Relaxed structures from a DFT study of one Mg atom on free-standing monolayer 1H-WSe2 with two Se vacancies, one in each face and as close as they can be

They can include metastable forms and reference structures, such as a clean host or a free molecule. Learned potentials proposed many of the starting structures, and made any amorphous part.

A slab (MgSe52W27), relaxed in r2SCAN+rVV10:
80
Lattice="14.8463 8.5715 0 -14.8463 8.5715 0 0 0 17" pbc="T T F"
Se 1.558 2.735 6.625
Se 4.901 2.83 6.616
Se -4.934 2.854 6.592
Se -1.628 2.858 6.56
Se -9.9 5.715 6.586
Se -6.602 5.723 6.593
Se -3.302 5.726 6.586
Se 0.001 5.72 6.587
Se 3.284 5.669 6.604
Se 6.608 5.706 6.607
Se 9.947 5.742 6.608
Se -11.732 8.56 6.637
Se -8.309 8.58 6.604
Se -4.964 8.594 6.598
Se -1.655 8.584 6.589
Se 1.66 8.565 6.59
Se 4.969 8.552 6.599
Se 8.307 8.575 6.603
Se 11.7 8.6 6.618
Se -6.605 11.439 6.606
Se 0.005 11.432 6.583
Se 3.311 11.42 6.586
Se 6.612 11.419 6.591
Se -3.275 11.466 6.598
Se 1.659 14.294 6.556
Se -1.561 14.377 6.607
W -1.415 1.043 8.236
W -3.29 3.817 8.249
W 1.654 12.38 8.243
W 0.157 15.372 8.219
W 1.298 0.823 8.312
W -6.59 3.812 8.256
W -0.037 3.817 8.263
W 3.24 3.759 8.271
W 6.579 3.799 8.269
W 4.945 6.644 8.264
W -8.262 6.668 8.259
W -4.949 6.679 8.255
W -1.651 6.676 8.253
W 1.647 6.66 8.259
W 8.279 6.67 8.266
W -9.985 9.501 8.269
W -6.629 9.529 8.263
W -3.298 9.549 8.257
W 0.006 9.525 8.252
W 3.313 9.518 8.254
W 6.629 9.514 8.26
W 9.969 9.538 8.26
W -4.932 12.401 8.264
W -1.605 12.418 8.251
W 4.957 12.379 8.252
W 3.269 15.193 8.259
W -3.223 15.269 8.263
Se 1.547 2.77 9.939
Se 4.905 2.832 9.926
Se -4.933 2.866 9.917
Se -1.636 2.862 9.944
Se -6.599 5.722 9.919
Se -3.3 5.724 9.918
Se -0.006 5.729 9.926
Se 3.281 5.681 9.925
Se 6.607 5.71 9.925
Se -11.716 8.538 9.918
Se -8.299 8.573 9.924
Se -4.959 8.589 9.917
Se -1.651 8.583 9.916
Se 1.658 8.571 9.918
Se 4.965 8.559 9.918
Se 8.302 8.579 9.922
Se 11.712 8.613 9.918
Se -6.6 11.436 9.924
Se 0.014 11.43 9.913
Se 3.305 11.426 9.915
Se 6.609 11.424 9.919
Se -3.27 11.463 9.919
Se -4.901 14.309 9.922
Se 1.643 14.292 9.933
Se 4.947 14.278 9.925
Se -1.535 14.38 9.913
Mg -0.32 16.93 10.444

A slab (MgSe52W27), relaxed in r2SCAN+rVV10:
80
Lattice="14.8463 8.5715 0 -14.8463 8.5715 0 0 0 17" pbc="T T F"
Se 1.55 2.741 6.632
Se -4.939 2.882 6.587
Se -1.635 2.887 6.556
Se 4.899 2.853 6.615
Se -9.896 5.738 6.585
Se 0 5.74 6.585
Se 3.279 5.686 6.603
Se 6.607 5.729 6.606
Se -6.601 5.751 6.59
Se -3.302 5.754 6.584
Se 9.949 5.769 6.608
Se -11.718 8.58 6.632
Se -8.304 8.605 6.603
Se -4.961 8.623 6.597
Se -1.653 8.611 6.589
Se 1.658 8.588 6.59
Se 4.966 8.573 6.597
Se 8.301 8.6 6.599
Se 11.686 8.628 6.612
Se 3.311 11.443 6.584
Se 6.61 11.443 6.589
Se -6.603 11.466 6.606
Se -3.269 11.498 6.599
Se 0.005 11.461 6.586
Se 1.662 14.32 6.555
Se -1.552 14.416 6.612
W -1.436 1.062 8.227
W -3.294 3.842 8.245
W 1.659 12.406 8.244
W 0.181 15.406 8.226
W 1.322 0.787 8.314
W -6.592 3.838 8.252
W -0.048 3.837 8.26
W 3.236 3.775 8.27
W 6.579 3.823 8.268
W -8.259 6.692 8.257
W -4.949 6.706 8.253
W -1.649 6.701 8.251
W 1.645 6.681 8.257
W 4.941 6.665 8.262
W 8.277 6.696 8.264
W 11.62 6.733 8.263
W -9.98 9.523 8.27
W 3.312 9.541 8.253
W 6.626 9.537 8.257
W -6.625 9.556 8.262
W -3.295 9.578 8.257
W 0.007 9.552 8.252
W 9.961 9.567 8.255
W -4.93 12.429 8.264
W 4.957 12.401 8.251
W -1.602 12.451 8.254
W 3.278 15.22 8.26
Se 1.539 2.772 9.928
Se -4.938 2.894 9.914
Se -1.644 2.883 9.939
Se 4.904 2.856 9.925
Se -9.892 5.728 9.925
Se -6.597 5.747 9.917
Se -3.3 5.749 9.915
Se -0.007 5.749 9.925
Se 3.278 5.699 9.923
Se 6.606 5.734 9.924
Se 9.945 5.766 9.921
Se -11.697 8.555 9.928
Se -8.293 8.597 9.923
Se -4.955 8.616 9.916
Se -1.65 8.608 9.916
Se 1.657 8.593 9.917
Se 4.963 8.58 9.916
Se 8.298 8.604 9.919
Se 11.699 8.644 9.916
Se 3.307 11.448 9.915
Se 6.609 11.447 9.916
Se -6.599 11.462 9.924
Se -3.267 11.493 9.919
Se 0.016 11.457 9.913
Se 1.654 14.315 9.938
Se -1.532 14.419 9.916
Mg 14.499 8.392 10.445

A slab (MgSe52W27), relaxed in r2SCAN+rVV10:
80
Lattice="14.8463 8.5715 0 -14.8463 8.5715 0 0 0 17" pbc="T T F"
Se 1.722 3.292 6.702
Se -1.901 14.118 6.651
Se -4.834 2.827 6.841
Se 4.955 2.932 6.828
Se -3.236 5.645 6.84
Se -9.82 5.701 6.758
Se -6.554 5.701 6.841
Se 9.817 5.69 6.829
Se 6.591 5.771 6.835
Se 0.004 5.86 6.823
Se 3.358 5.927 6.812
Se -4.983 8.52 6.83
Se 11.723 8.502 6.829
Se -1.67 8.6 6.833
Se 8.328 8.602 6.841
Se 1.667 8.681 6.832
Se 4.992 8.7 6.827
Se -3.396 11.344 6.813
Se -6.634 11.41 6.836
Se -0.041 11.454 6.832
Se 3.262 11.546 6.848
Se 6.654 11.465 6.84
Se -1.417 2.64 6.926
Se -11.695 8.567 6.86
Se -8.309 8.586 6.851
Se 1.504 14.495 6.865
Mg 1.997 1.704 8.498
W -3.17 3.721 8.5
W -6.515 3.799 8.5
W 6.594 3.848 8.5
W 0.091 3.988 8.499
W 3.422 4.068 8.499
W -11.347 6.593 8.5
W -8.242 6.647 8.5
W -4.903 6.627 8.5
W -1.648 6.71 8.5
W 8.237 6.69 8.5
W 1.674 6.797 8.5
W 4.984 6.815 8.5
W -13.678 7.897 8.5
W 13.474 9.082 8.5
W -6.624 9.498 8.5
W -3.359 9.485 8.5
W 10.03 9.499 8.5
W -9.952 9.611 8.499
W -0.015 9.572 8.5
W 3.321 9.634 8.5
W 6.665 9.577 8.5
W -1.77 12.276 8.5
W -4.991 12.351 8.5
W 4.979 12.439 8.5
W 1.566 12.472 8.5
W -0.54 14.84 8.5
W -3.351 15.162 8.5
Se -1.417 2.64 10.073
Se -11.695 8.567 10.138
Se -8.309 8.586 10.149
Se 1.504 14.495 10.135
Se -4.834 2.828 10.159
Se 4.955 2.932 10.171
Se -3.236 5.645 10.159
Se -9.82 5.701 10.242
Se -6.554 5.701 10.159
Se 9.817 5.69 10.171
Se 6.591 5.771 10.165
Se 0.004 5.86 10.176
Se 3.358 5.926 10.188
Se -4.983 8.52 10.17
Se 11.723 8.502 10.171
Se -1.67 8.599 10.167
Se 8.329 8.602 10.159
Se 1.667 8.681 10.168
Se 4.992 8.699 10.173
Se -3.396 11.344 10.187
Se -6.635 11.41 10.164
Se -0.041 11.454 10.168
Se 3.262 11.546 10.152
Se 6.654 11.465 10.16
Se 1.722 3.291 10.296
Se -1.902 14.118 10.349
